Relaxed structures: P6/mmm LaCu2(0001) on Fm-3m KF(100)

7 cells of LaCu2(0001) on 8 of KF(100), with [1-100] along [011]; the film is strained by +0.6% and −0.4% in the plane and +0.0% along its normal. The learned potential PET-MAD placed the film on the substrate, for up to three pairs of terminations. DFT then relaxed up to 6 Å on each side of the interface, with the rest of the substrate held and the rest of the film rigid, and the same atoms of each slab alone.

The interface (42 Cu, 56 F, 56 K and 21 La atoms), relaxed in r2SCAN+rVV10:
175
Lattice="-7.4622 0 0 -3.7311 -14.9244 0 0 0 40.96" pbc="T T F"
K -7.462 -11.194 6.531
K -3.731 -11.194 6.531
K -7.462 -7.463 6.531
K -3.731 -7.463 6.531
K -7.462 -3.731 6.531
K -3.731 -3.731 6.531
K -3.731 0 6.531
K 0 0 6.531
F -9.328 -13.06 6.553
F -5.597 -13.06 6.553
F -9.328 -9.329 6.553
F -5.597 -9.329 6.553
F -5.597 -5.598 6.553
F -1.866 -5.598 6.553
F -5.597 -1.867 6.553
F -1.866 -1.867 6.553
F -11.19 -14.919 9.165
F -7.459 -14.919 9.165
K -9.319 -13.051 9.177
K -5.588 -13.051 9.177
F -7.459 -11.188 9.165
F -3.727 -11.188 9.165
K -9.319 -9.32 9.177
K -5.588 -9.32 9.177
F -7.459 -7.457 9.165
F -3.727 -7.457 9.165
K -5.588 -5.589 9.177
K -1.857 -5.589 9.177
F -7.459 -3.726 9.165
F -3.728 -3.726 9.165
K -5.588 -1.858 9.177
K -1.857 -1.858 9.177
F -9.328 -13.059 11.821
F -5.597 -13.059 11.821
K -7.462 -11.193 11.821
K -3.731 -11.193 11.821
F -9.328 -9.328 11.821
F -5.597 -9.328 11.821
K -7.462 -7.462 11.821
K -3.731 -7.462 11.821
F -5.597 -5.597 11.821
F -1.866 -5.597 11.821
K -7.462 -3.731 11.821
K -3.731 -3.731 11.821
F -5.597 -1.866 11.821
F -1.866 -1.866 11.821
K -3.731 0 11.821
K 0 0 11.821
K -9.328 -13.059 14.459
K -5.597 -13.059 14.459
F -7.462 -11.193 14.459
F -3.731 -11.193 14.459
K -9.328 -9.328 14.459
K -5.597 -9.328 14.459
F -7.462 -7.462 14.459
F -3.731 -7.462 14.459
K -5.597 -5.597 14.459
K -1.866 -5.597 14.459
F -7.462 -3.731 14.459
F -3.731 -3.731 14.459
K -5.597 -1.866 14.459
K -1.866 -1.866 14.459
F -3.731 0 14.459
F 0 0 14.459
F -9.328 -13.059 17.098
F -5.597 -13.059 17.098
K -7.462 -11.193 17.098
K -3.731 -11.193 17.098
F -9.328 -9.328 17.098
F -5.597 -9.328 17.098
K -7.462 -7.462 17.098
K -3.731 -7.462 17.098
F -5.597 -5.597 17.098
F -1.866 -5.597 17.098
K -7.462 -3.731 17.098
K -3.731 -3.731 17.098
F -5.597 -1.866 17.098
F -1.866 -1.866 17.098
K -3.731 0 17.098
K 0 0 17.098
K -5.595 -1.867 19.647
F -7.414 -14.918 19.715
F -3.776 -14.919 19.716
K -9.327 -13.081 19.694
K -5.595 -5.578 19.702
F -7.506 -3.743 19.717
F -3.684 -3.743 19.717
K -1.864 -1.868 19.748
K -5.595 -13.052 19.756
F -7.439 -11.181 19.758
F -3.752 -11.181 19.759
K -9.327 -9.356 19.783
K -5.595 -9.305 19.782
F -7.482 -7.478 19.759
F -3.709 -7.478 19.76
K -1.864 -5.609 19.756
F -5.593 -1.867 22.108
F -9.325 -13.141 22.218
F -5.592 -5.519 22.241
K -7.444 -3.698 22.34
K -3.742 -3.7 22.343
K -7.444 -0.036 22.341
K -3.743 -0.037 22.338
K -7.461 -11.248 22.38
K -3.727 -11.249 22.386
K -7.456 -7.418 22.381
K -3.727 -7.417 22.385
F -5.594 -13.024 22.647
F -9.324 -9.469 22.605
F -5.591 -9.197 22.605
F -1.859 -5.642 22.646
F -1.862 -1.87 22.641
La -9.314 -10.219 25.345
La -5.6 -8.46 25.344
La -5.605 -12.671 25.351
La -1.848 -6.007 25.351
La -1.86 -1.876 25.357
La -9.314 -14.572 25.511
La -5.601 -4.116 25.506
Cu -6.83 -10.429 27.012
Cu -4.353 -10.43 27.006
Cu -8.084 -8.252 27.013
Cu -3.098 -8.251 27.007
Cu -6.835 -14.682 27.07
Cu -4.348 -14.675 27.067
Cu -10.556 -12.501 27.067
Cu -8.091 -12.505 27.076
Cu -6.823 -6.177 27.073
Cu -4.358 -6.18 27.063
Cu -8.079 -4 27.07
Cu -3.103 -4.007 27.066
Cu -6.817 -1.874 27.068
Cu -4.365 -1.885 27.068
La -9.323 -14.665 29.038
La -5.593 -12.535 29.005
La -9.322 -10.385 28.993
La -5.592 -8.298 28.993
La -1.86 -6.147 29.005
La -5.591 -4.019 29.036
La -1.86 -1.879 29.005
Cu -6.827 -14.67 30.948
Cu -4.347 -14.67 30.947
Cu -10.558 -12.538 30.948
Cu -8.078 -12.538 30.947
Cu -6.827 -10.406 30.948
Cu -4.347 -10.406 30.947
Cu -8.078 -8.274 30.947
Cu -3.096 -8.274 30.948
Cu -6.827 -6.142 30.948
Cu -4.347 -6.142 30.947
Cu -8.078 -4.01 30.947
Cu -3.096 -4.01 30.948
Cu -6.827 -1.878 30.948
Cu -4.347 -1.878 30.947
La -9.311 -14.668 32.869
La -5.58 -12.536 32.869
La -9.311 -10.404 32.869
La -5.58 -8.272 32.869
La -1.849 -6.14 32.869
La -5.58 -4.008 32.869
La -1.849 -1.876 32.869
Cu -6.819 -14.665 34.623
Cu -4.341 -14.665 34.626
Cu -10.551 -12.533 34.623
Cu -8.073 -12.533 34.626
Cu -6.819 -10.4 34.623
Cu -4.341 -10.401 34.626
Cu -8.073 -8.269 34.626
Cu -3.088 -8.268 34.623
Cu -6.819 -6.136 34.623
Cu -4.341 -6.137 34.626
Cu -8.073 -4.005 34.626
Cu -3.088 -4.004 34.623
Cu -6.819 -1.872 34.623
Cu -4.341 -1.873 34.626

The strained slab of P6/mmm LaCu2(0001) alone (42 Cu and 21 La atoms), relaxed in r2SCAN+rVV10:
63
Lattice="-7.4622 0 0 -3.7311 -14.9244 0 0 0 22.4" pbc="T T F"
La -9.32 -14.672 6.564
La -5.589 -12.54 6.564
La -9.32 -10.408 6.564
La -5.589 -8.275 6.564
La -1.858 -6.143 6.564
La -5.589 -4.011 6.564
La -1.858 -1.879 6.564
Cu -6.823 -14.669 8.23
Cu -4.353 -14.672 8.229
Cu -10.554 -12.537 8.23
Cu -8.084 -12.54 8.229
Cu -6.823 -10.405 8.23
Cu -4.353 -10.408 8.229
Cu -8.084 -8.275 8.229
Cu -3.092 -8.273 8.23
Cu -6.823 -6.141 8.23
Cu -4.353 -6.143 8.229
Cu -8.084 -4.011 8.229
Cu -3.092 -4.009 8.23
Cu -6.823 -1.877 8.23
Cu -4.353 -1.879 8.229
La -9.321 -14.671 10.19
La -5.59 -12.538 10.19
La -9.321 -10.406 10.19
La -5.59 -8.274 10.19
La -1.859 -6.142 10.19
La -5.59 -4.01 10.19
La -1.859 -1.878 10.19
Cu -6.826 -14.666 12.096
Cu -4.346 -14.666 12.096
Cu -10.557 -12.534 12.096
Cu -8.077 -12.534 12.096
Cu -6.826 -10.402 12.096
Cu -4.346 -10.402 12.096
Cu -8.077 -8.27 12.096
Cu -3.095 -8.27 12.096
Cu -6.826 -6.138 12.096
Cu -4.346 -6.138 12.096
Cu -8.077 -4.006 12.096
Cu -3.095 -4.006 12.096
Cu -6.826 -1.874 12.096
Cu -4.346 -1.874 12.096
La -9.31 -14.664 14.018
La -5.579 -12.532 14.018
La -9.31 -10.4 14.018
La -5.579 -8.268 14.018
La -1.848 -6.136 14.018
La -5.579 -4.004 14.018
La -1.848 -1.872 14.018
Cu -6.818 -14.661 15.771
Cu -4.34 -14.661 15.774
Cu -10.55 -12.529 15.771
Cu -8.072 -12.529 15.774
Cu -6.818 -10.397 15.771
Cu -4.34 -10.397 15.774
Cu -8.072 -8.265 15.774
Cu -3.087 -8.265 15.771
Cu -6.818 -6.133 15.771
Cu -4.34 -6.133 15.774
Cu -8.072 -4.001 15.774
Cu -3.087 -4 15.771
Cu -6.818 -1.868 15.771
Cu -4.34 -1.869 15.774

The interface (42 Cu, 56 F, 56 K and 21 La atoms), relaxed in r2SCAN+rVV10:
175
Lattice="-7.4622 0 0 -3.7311 -14.9244 0 0 0 40.96" pbc="T T F"
K -7.462 -11.194 6.644
K -3.731 -11.194 6.644
K -7.462 -7.463 6.644
K -3.731 -7.463 6.644
K -7.462 -3.731 6.644
K -3.731 -3.731 6.644
K -3.731 0 6.644
K 0 0 6.644
F -9.328 -13.06 6.666
F -5.597 -13.06 6.666
F -9.328 -9.329 6.666
F -5.597 -9.329 6.666
F -5.597 -5.598 6.666
F -1.866 -5.598 6.666
F -5.597 -1.867 6.666
F -1.866 -1.867 6.666
F -11.19 -14.919 9.277
F -7.459 -14.919 9.277
K -9.319 -13.051 9.29
K -5.588 -13.051 9.29
F -7.459 -11.188 9.277
F -3.727 -11.188 9.277
K -9.319 -9.32 9.29
K -5.588 -9.32 9.29
F -7.459 -7.457 9.277
F -3.727 -7.457 9.277
K -5.588 -5.589 9.29
K -1.857 -5.589 9.29
F -7.459 -3.726 9.277
F -3.728 -3.726 9.277
K -5.588 -1.858 9.29
K -1.857 -1.858 9.29
F -9.328 -13.059 11.934
F -5.597 -13.059 11.934
K -7.462 -11.193 11.934
K -3.731 -11.193 11.934
F -9.328 -9.328 11.934
F -5.597 -9.328 11.934
K -7.462 -7.462 11.934
K -3.731 -7.462 11.934
F -5.597 -5.597 11.934
F -1.866 -5.597 11.934
K -7.462 -3.731 11.934
K -3.731 -3.731 11.934
F -5.597 -1.866 11.934
F -1.866 -1.866 11.934
K -3.731 0 11.934
K 0 0 11.934
K -9.328 -13.059 14.572
K -5.597 -13.059 14.572
F -7.462 -11.193 14.572
F -3.731 -11.193 14.572
K -9.328 -9.328 14.572
K -5.597 -9.328 14.572
F -7.462 -7.462 14.572
F -3.731 -7.462 14.572
K -5.597 -5.597 14.572
K -1.866 -5.597 14.572
F -7.462 -3.731 14.572
F -3.731 -3.731 14.572
K -5.597 -1.866 14.572
K -1.866 -1.866 14.572
F -3.731 0 14.572
F 0 0 14.572
F -9.328 -13.059 17.21
F -5.597 -13.059 17.21
K -7.462 -11.193 17.21
K -3.731 -11.193 17.21
F -9.328 -9.328 17.21
F -5.597 -9.328 17.21
K -7.462 -7.462 17.21
K -3.731 -7.462 17.21
F -5.597 -5.597 17.21
F -1.866 -5.597 17.21
K -7.462 -3.731 17.21
K -3.731 -3.731 17.21
F -5.597 -1.866 17.21
F -1.866 -1.866 17.21
K -3.731 0 17.21
K 0 0 17.21
K -9.329 -13.059 19.806
K -5.597 -13.057 19.796
F -7.472 -11.169 19.813
F -3.726 -11.182 19.821
K -5.59 -9.335 19.823
F -7.46 -0.03 19.819
F -3.732 -0.014 19.826
K -9.341 -9.341 19.863
F -3.721 -7.451 19.89
F -7.477 -7.438 19.885
K -5.579 -5.602 19.893
K -1.884 -5.593 19.89
F -7.457 -3.749 19.896
F -3.735 -3.74 19.895
K -5.583 -1.854 19.858
K -1.875 -1.854 19.854
F -5.599 -13.064 22.329
F -9.333 -13.045 22.348
K -7.445 -11.184 22.426
F -5.598 -9.351 22.391
K -0.003 0.001 22.429
K -7.457 -14.785 22.467
K -3.769 -11.317 22.463
K -3.756 -7.575 22.55
K -7.457 -7.494 22.484
K -7.46 -3.697 22.495
F -1.893 -1.816 22.52
F -9.384 -9.405 22.635
K -3.722 -3.635 22.553
F -5.548 -1.803 22.578
F -5.526 -5.593 22.678
F -1.938 -5.606 22.68
Cu -9.833 -9.807 24.935
Cu -5.048 -5.618 24.893
Cu -2.388 -5.611 24.884
Cu -5.032 -1.415 24.974
Cu -2.428 -1.399 25.033
Cu -4.943 -9.855 25.17
Cu -9.928 -14.135 25.281
Cu -4.961 -14.133 25.305
Cu -8.69 -12.029 25.267
Cu -6.193 -12.02 25.308
Cu -6.194 -7.762 25.394
Cu -8.655 -7.72 25.391
Cu -6.223 -3.5 25.395
Cu -1.218 -3.494 25.404
La -7.452 -14.264 26.996
La -3.684 -11.91 27.009
La -7.459 -9.933 27.047
La -3.69 -7.676 26.984
La -3.721 -3.538 26.977
La -7.442 -1.303 27.043
La -7.436 -5.621 27.059
Cu -4.961 -14.139 28.941
Cu -6.192 -12.023 28.938
Cu -6.191 -7.753 28.938
Cu -8.69 -7.749 28.95
Cu -6.194 -3.486 28.944
Cu -1.231 -3.483 28.938
Cu -9.925 -14.14 28.954
Cu -8.688 -12.024 28.959
Cu -9.927 -9.87 28.988
Cu -4.955 -9.872 28.96
Cu -4.955 -5.618 28.994
Cu -2.466 -5.614 28.994
Cu -4.958 -1.366 28.982
Cu -2.469 -1.364 28.972
La -7.444 -14.147 30.881
La -3.712 -12.015 30.881
La -7.444 -9.883 30.881
La -3.712 -7.751 30.881
La -7.444 -5.619 30.881
La -3.712 -3.487 30.881
La -7.444 -1.355 30.881
Cu -9.923 -14.143 32.837
Cu -4.942 -14.144 32.837
Cu -8.673 -12.012 32.837
Cu -6.192 -12.011 32.837
Cu -9.923 -9.879 32.837
Cu -4.942 -9.88 32.837
Cu -8.673 -7.748 32.837
Cu -6.192 -7.747 32.837
Cu -4.942 -5.616 32.837
Cu -2.461 -5.615 32.837
Cu -6.192 -3.483 32.837
Cu -1.211 -3.484 32.837
Cu -4.942 -1.352 32.837
Cu -2.461 -1.351 32.837
La -7.434 -14.146 34.469
La -3.703 -12.014 34.469
La -7.434 -9.882 34.469
La -3.703 -7.75 34.469
La -7.434 -5.618 34.469
La -3.703 -3.486 34.469
La -7.434 -1.354 34.469

The strained slab of P6/mmm LaCu2(0001) alone (42 Cu and 21 La atoms), relaxed in r2SCAN+rVV10:
63
Lattice="-7.4622 0 0 -3.7311 -14.9244 0 0 0 22.4" pbc="T T F"
Cu -9.932 -14.139 6.622
Cu -4.949 -14.137 6.624
Cu -8.681 -12.006 6.624
Cu -6.203 -12.007 6.623
Cu -4.95 -9.874 6.628
Cu -2.472 -9.874 6.62
Cu -8.681 -7.743 6.625
Cu -6.202 -7.743 6.623
Cu -4.949 -5.611 6.623
Cu -2.47 -5.611 6.626
Cu -6.203 -3.479 6.625
Cu -1.217 -3.478 6.633
Cu -4.949 -1.346 6.624
Cu -2.471 -1.346 6.626
La -7.442 -14.142 8.384
La -3.709 -12.01 8.383
La -7.445 -9.88 8.383
La -3.71 -7.747 8.384
La -7.438 -5.617 8.387
La -3.714 -3.484 8.386
La -7.439 -1.348 8.386
Cu -9.932 -14.141 10.312
Cu -4.948 -14.141 10.313
Cu -8.681 -12.01 10.312
Cu -6.202 -12.01 10.309
Cu -4.95 -9.88 10.309
Cu -2.471 -9.879 10.312
Cu -8.681 -7.747 10.312
Cu -6.201 -7.747 10.309
Cu -4.949 -5.616 10.314
Cu -2.468 -5.614 10.31
Cu -6.2 -3.481 10.311
Cu -1.217 -3.482 10.308
Cu -4.949 -1.349 10.313
Cu -2.469 -1.349 10.309
La -7.444 -14.149 12.192
La -3.713 -12.017 12.192
La -7.444 -9.885 12.192
La -3.713 -7.753 12.192
La -7.444 -5.621 12.192
La -3.713 -3.489 12.192
La -7.444 -1.357 12.192
Cu -9.924 -14.145 14.148
Cu -4.943 -14.146 14.148
Cu -8.674 -12.014 14.148
Cu -6.193 -12.013 14.148
Cu -9.924 -9.881 14.148
Cu -4.943 -9.882 14.148
Cu -8.674 -7.75 14.148
Cu -6.193 -7.749 14.148
Cu -4.943 -5.618 14.148
Cu -2.461 -5.617 14.148
Cu -6.193 -3.485 14.148
Cu -1.212 -3.486 14.148
Cu -4.943 -1.353 14.148
Cu -2.462 -1.353 14.148
La -7.435 -14.148 15.78
La -3.704 -12.015 15.78
La -7.435 -9.883 15.78
La -3.704 -7.751 15.78
La -7.435 -5.619 15.78
La -3.704 -3.487 15.78
La -7.435 -1.355 15.78
